Relaxed structures: Rh(001) on ZnWO4(010) (wolframite structure)

The metal film is strained to fit the substrate, and the learned potential PET-MAD placed it. DFT then relaxed the substrate's upper half and the film's two nearest planes, with the rest of the film rigid.

The substrate's slab alone (64 O, 16 W and 16 Zn atoms), relaxed in r2SCAN+rVV10:
96
Lattice="-0.0761 9.3138 0 -9.8025 0 0 0 0 28.8399" pbc="T T F"
O -7.018 1.201 5.503
O -2.116 1.201 5.503
O -5.257 3.467 5.5
O -0.355 3.467 5.5
O -7.056 5.858 5.503
O -2.154 5.858 5.503
O -5.295 8.124 5.5
O -0.394 8.124 5.5
Zn -8.568 0.006 6.032
Zn -3.667 0.006 6.032
Zn -8.606 4.663 6.032
Zn -3.705 4.663 6.032
W -6.138 2.337 6.558
W -1.237 2.337 6.558
W -6.176 6.994 6.558
W -1.275 6.994 6.558
O -9.531 1.3 7.081
O -4.63 1.3 7.081
O -7.649 3.365 7.081
O -2.747 3.365 7.081
O -9.569 5.957 7.081
O -4.668 5.957 7.081
O -7.687 8.021 7.081
O -2.785 8.021 7.081
O -7.061 1.315 8.256
O -2.159 1.315 8.256
O -5.225 3.344 8.253
O -0.324 3.344 8.253
O -7.099 5.972 8.256
O -2.197 5.972 8.256
O -5.263 8.001 8.253
O -0.362 8.001 8.253
W -8.594 2.326 8.725
W -3.692 2.326 8.725
W -8.632 6.983 8.725
W -3.73 6.983 8.725
Zn -6.164 4.655 9.477
Zn -1.263 4.655 9.477
Zn -6.202 9.312 9.477
Zn -1.301 9.312 9.477
O -9.337 1.134 9.826
O -4.436 1.134 9.826
O -7.855 3.523 9.826
O -2.954 3.523 9.826
O -9.375 5.79 9.826
O -4.474 5.79 9.826
O -7.893 8.18 9.826
O -2.992 8.18 9.826
O -6.887 1.134 11.219
O -1.986 1.134 11.219
O -5.404 3.523 11.219
O -0.503 3.523 11.219
O -6.925 5.79 11.219
O -2.024 5.79 11.219
O -5.442 8.18 11.219
O -0.541 8.18 11.219
Zn -8.577 0 11.568
Zn -3.675 0 11.568
Zn -8.615 4.656 11.568
Zn -3.713 4.656 11.568
W -6.146 2.329 12.32
W -1.244 2.329 12.32
W -6.184 6.986 12.32
W -1.282 6.986 12.32
O -9.513 1.313 12.79
O -4.612 1.313 12.79
O -7.679 3.341 12.789
O -2.777 3.341 12.789
O -9.551 5.97 12.79
O -4.65 5.97 12.79
O -7.717 7.998 12.789
O -2.815 7.998 12.789
O -7.089 1.293 13.964
O -2.187 1.293 13.964
O -5.205 3.357 13.963
O -0.304 3.357 13.963
O -7.127 5.95 13.964
O -2.225 5.95 13.964
O -5.243 8.014 13.963
O -0.342 8.014 13.963
W -8.598 2.324 14.486
W -3.697 2.324 14.486
W -8.636 6.98 14.486
W -3.735 6.98 14.486
Zn -6.167 4.653 15.011
Zn -1.266 4.653 15.011
Zn -6.205 9.31 15.011
Zn -1.304 9.31 15.011
O -9.478 1.192 15.541
O -4.577 1.192 15.541
O -7.718 3.457 15.54
O -2.816 3.457 15.54
O -9.516 5.849 15.541
O -4.615 5.849 15.541
O -7.756 8.114 15.54
O -2.855 8.114 15.54

The strained film alone (52 Rh atoms), relaxed in r2SCAN+rVV10:
52
Lattice="-0.0761 9.3138 0 -9.8025 0 0 0 0 28.8399" pbc="T T F"
Rh -6.45 0.322 17.797
Rh -2.686 1.039 17.797
Rh -8.724 1.755 17.797
Rh -4.96 2.472 17.797
Rh -1.195 3.188 17.797
Rh -7.234 3.905 17.797
Rh -3.469 4.621 17.797
Rh -9.507 5.338 17.797
Rh -5.743 6.054 17.797
Rh -1.979 6.77 17.797
Rh -8.017 7.487 17.797
Rh -4.252 8.203 17.797
Rh -0.488 8.92 17.797
Rh -4.571 0.68 19.654
Rh -0.807 1.397 19.654
Rh -6.845 2.113 19.654
Rh -3.081 2.829 19.654
Rh -9.119 3.546 19.654
Rh -5.354 4.262 19.654
Rh -1.59 4.979 19.654
Rh -7.628 5.695 19.654
Rh -3.864 6.412 19.654
Rh -0.099 7.128 19.654
Rh -6.138 7.845 19.654
Rh -2.373 8.561 19.654
Rh -8.412 9.277 19.654
Rh -6.454 0.322 21.572
Rh -2.69 1.039 21.572
Rh -8.728 1.755 21.572
Rh -4.964 2.472 21.572
Rh -1.199 3.188 21.572
Rh -7.238 3.904 21.572
Rh -3.473 4.621 21.572
Rh -9.511 5.337 21.572
Rh -5.747 6.054 21.572
Rh -1.983 6.77 21.572
Rh -8.021 7.487 21.572
Rh -4.256 8.203 21.572
Rh -0.492 8.919 21.572
Rh -4.572 0.68 23.466
Rh -0.808 1.397 23.466
Rh -6.846 2.113 23.466
Rh -3.081 2.83 23.466
Rh -9.12 3.546 23.466
Rh -5.355 4.263 23.466
Rh -1.591 4.979 23.466
Rh -7.629 5.696 23.466
Rh -3.865 6.412 23.466
Rh -0.1 7.128 23.466
Rh -6.139 7.845 23.466
Rh -2.374 8.561 23.466
Rh -8.412 9.278 23.466
